Relaxed point defects in Mg5Bi2Te2 (I-42d)

Each is one defect in a periodic cell, named by the atoms that it adds and removes. Nearby atoms may have rearranged, and its site needn't be the most stable one. Unless it was free, the lattice is the bulk crystal's, which may come from another functional.

Na in place of one Mg atom (Bi16Mg39NaTe16, charge +1), relaxed in r2SCAN+rVV10:
72
Lattice="-13.2192 0 0 0 -13.2192 0 -6.6096 -6.6096 13.1668" pbc="T T T"
Bi -13.072 -3.209 0.001
Te -6.588 -9.611 0.08
Te -6.484 -3.578 0.141
Na -11.477 -11.887 1.427
Mg -11.457 -8.277 1.506
Mg -1.667 -5.016 1.468
Mg -7.981 -11.443 1.623
Mg -1.721 -11.458 1.689
Mg -4.913 -8.132 1.75
Mg -8.228 -5.101 1.704
Mg -5.125 -1.668 1.662
Mg -1.676 -1.555 1.653
Mg -11.8 -2.141 2.327
Bi -13.136 -6.568 3.168
Bi -3.346 -3.375 3.214
Te -6.614 -13.201 3.296
Bi -9.896 -9.973 3.27
Te -3.405 -9.896 3.283
Te -6.633 -6.639 3.395
Te -9.636 -3.374 3.409
Bi -13.294 -13.199 3.479
Mg -14.972 -8.271 4.817
Mg -4.972 -11.553 4.879
Mg -8.177 -8.395 4.918
Mg -11.615 -8.282 4.925
Mg -14.794 -4.966 4.905
Mg -11.403 -4.946 4.934
Mg -5.126 -4.88 4.935
Mg -15.089 -14.83 5.022
Mg -8.215 -14.767 4.985
Mg -11.446 -11.651 5.049
Te -6.662 -10.055 6.531
Bi -13.163 -16.417 6.552
Te -6.574 -16.379 6.563
Te -3.435 -13.156 6.565
Bi -13.298 -9.938 6.624
Bi -3.391 -6.525 6.562
Te -9.845 -13.238 6.658
Bi -9.932 -6.759 6.778
Mg -5.095 -8.361 8.029
Mg -8.182 -4.829 8.082
Mg -5.036 -14.717 8.205
Mg -14.887 -11.766 8.183
Mg -8.263 -11.571 8.245
Mg -11.57 -14.704 8.263
Mg -14.949 -8.171 8.273
Mg -11.684 -4.952 8.265
Mg -15.026 -4.754 8.279
Mg -11.545 -8.539 8.433
Bi -16.634 -10.063 9.745
Bi -6.609 -6.621 9.735
Bi -9.944 -16.509 9.846
Te -16.498 -16.175 9.773
Te -13.211 -13.176 9.902
Te -6.67 -13.184 9.862
Te -9.891 -10.099 9.98
Bi -13.534 -6.49 10.272
Mg -18.072 -17.95 11.19
Mg -8.33 -8.308 11.427
Mg -8.249 -18.237 11.509
Mg -14.86 -14.753 11.525
Mg -8.242 -14.796 11.499
Mg -18.224 -11.718 11.541
Mg -17.995 -8.098 11.462
Mg -11.518 -11.7 11.566
Mg -14.807 -8.9 11.639
Mg -11.655 -17.931 11.728
Bi -15.831 -6.322 12.517
Bi -6.594 -16.509 13.071
Te -16.479 -13.163 13.15
Te -9.902 -13.296 13.152
Bi -10.049 -6.63 13.151

Na in place of one Mg atom (Bi32Mg79NaTe32, charge -1), relaxed in r2SCAN+rVV10:
144
Lattice="6.6096 -6.6096 -13.1668 -6.6096 6.6096 -13.1668 13.2192 13.2192 0" pbc="T T T"
Mg 11.638 11.575 -24.706
Mg 1.575 1.66 -24.62
Bi 3.332 3.413 -23.144
Te 6.621 6.623 -23.08
Bi 9.886 9.899 -23.034
Bi 13.185 13.205 -22.948
Mg 5.075 4.929 -21.473
Mg 1.571 4.9 -21.404
Mg 8.12 8.283 -21.441
Mg 11.644 8.265 -21.379
Mg 11.451 11.675 -21.29
Na 1.921 1.472 -21.137
Te 6.545 3.211 -19.809
Bi 3.373 6.542 -19.76
Bi 9.832 6.674 -19.761
Te 6.658 10.011 -19.808
Bi -0.106 3.267 -19.736
Bi 13.281 10.007 -19.74
Te 9.816 13.272 -19.697
Te 3.582 -0.231 -19.526
Mg 8.163 4.84 -18.259
Mg 5.035 8.369 -18.26
Mg 5.018 1.594 -18.076
Mg -1.647 5.047 -18.121
Mg 11.572 5.044 -18.128
Mg 1.64 8.172 -18.125
Mg 14.865 8.194 -18.12
Mg 8.245 11.595 -18.125
Mg 11.559 14.766 -18.089
Mg 1.693 -1.524 -18.034
Mg 1.682 4.828 -18.002
Mg 11.497 8.395 -18.003
Bi 6.604 6.609 -16.579
Te 3.303 3.128 -16.473
Bi 9.911 3.309 -16.477
Bi 3.311 9.924 -16.469
Te 9.912 10.093 -16.46
Te 6.611 13.209 -16.518
Te 6.657 -0.003 -16.446
Bi 13.213 6.608 -16.354
Bi 16.521 9.892 -16.423
Te 13.209 13.225 -16.426
Bi 9.907 16.516 -16.447
Bi -0.001 6.636 -16.323
Mg 8.295 1.538 -14.858
Mg 4.87 4.827 -14.938
Mg 8.33 8.385 -14.933
Mg 4.937 11.708 -14.869
Mg 8.273 14.734 -14.863
Mg 4.948 -1.528 -14.84
Mg 1.628 1.63 -14.829
Mg -4.97 5.027 -14.778
Mg 8.245 5.036 -14.806
Mg 4.964 8.182 -14.806
Mg 18.185 8.175 -14.771
Mg 11.595 11.606 -14.823
Mg 11.657 4.837 -14.689
Mg -1.577 4.86 -14.671
Mg 1.56 8.396 -14.683
Mg 14.779 8.367 -14.672
Te 10.042 0.111 -13.269
Bi 6.536 -3.23 -13.15
Te 3.2 -0.046 -13.233
Bi 6.659 3.226 -13.184
Bi 3.218 6.549 -13.167
Bi 16.41 6.531 -13.175
Bi 9.995 6.669 -13.162
Bi 6.547 9.998 -13.18
Te 3.206 13.162 -13.231
Te 10.011 13.27 -13.233
Bi 6.653 16.415 -13.191
Te 0.054 3.214 -13.123
Te 13.275 3.217 -13.116
Bi -3.24 6.657 -13.13
Te -0.036 10.018 -13.123
Te 13.162 10.016 -13.121
Mg 8.407 -1.507 -11.711
Mg 8.379 11.666 -11.663
Mg 4.822 14.786 -11.656
Mg 4.837 1.551 -11.649
Mg 1.634 -1.633 -11.529
Mg -1.63 1.639 -11.535
Mg 11.606 1.633 -11.522
Mg 14.737 4.937 -11.472
Mg 1.495 4.953 -11.479
Mg 5.027 4.965 -11.547
Mg -1.539 8.324 -11.474
Mg 8.182 8.254 -11.542
Mg 11.711 8.285 -11.486
Mg 1.617 11.597 -11.524
Mg 8.381 4.878 -11.416
Mg 4.824 8.335 -11.417
Mg 18.039 8.294 -11.404
Mg 8.335 18.1 -11.394
Bi 6.596 -0.005 -9.99
Bi 6.61 13.227 -9.992
Te -0.002 0.001 -9.935
Te -3.123 3.305 -9.884
Bi 3.287 3.313 -9.886
Te 10.09 3.306 -9.878
Te 3.126 9.915 -9.874
Bi 9.924 9.918 -9.882
Te 16.346 9.921 -9.881
Te -0.018 6.617 -9.84
Bi 6.607 6.611 -9.767
Te 13.215 6.614 -9.832
Mg 4.817 -1.713 -8.308
Mg 1.523 1.657 -8.283
Mg 8.381 1.7 -8.348
Mg 4.831 11.503 -8.345
Mg 11.712 11.554 -8.275
Mg 8.389 14.961 -8.34
Mg 5.03 1.636 -8.219
Mg -1.589 4.944 -8.203
Mg 11.595 4.976 -8.229
Mg 1.6 8.241 -8.229
Mg 14.859 8.244 -8.232
Mg 8.185 11.584 -8.217
Mg 4.83 5.045 -8.097
Mg 8.38 8.175 -8.103
Bi 3.201 0.091 -6.583
Te 0.103 3.353 -6.64
Bi 6.671 3.388 -6.581
Bi 6.548 9.834 -6.579
Te 13.171 9.818 -6.646
Bi 9.999 13.164 -6.595
Te 10.01 6.559 -6.538
Te 3.2 6.665 -6.535
Mg -1.552 1.777 -5.057
Mg 14.783 11.452 -5.063
Mg 11.596 8.233 -4.95
Mg 1.629 4.977 -4.933
Mg 8.283 5.092 -4.904
Mg 4.932 8.123 -4.902
Mg 4.88 1.786 -4.821
Mg 8.337 11.449 -4.83
Bi 0.001 -0.002 -3.39
Te 3.305 3.483 -3.277
Te 6.614 6.613 -3.264
Te 9.912 9.73 -3.303
Mg 11.488 11.437 -1.755
Mg 1.722 1.777 -1.716
Mg 4.99 4.99 -1.643
Mg 8.238 8.235 -1.645
